Relaxed crystal structures

Th2N3H (P3m1), relaxed in HSE06:
{"group": "P3m1", "cell": {"a": 4, "c": 6.13}, "sites": [["Th", "1a", 0, 0, 0], ["Th", "1b", "1/3", "2/3", 0.4771], ["N", "1a", 0, 0, 0.3741], ["N", "1b", "1/3", "2/3", 0.0792], ["N", "1c", "2/3", "1/3", 0.7134], ["H", "1c", "2/3", "1/3", 0.8802]]}
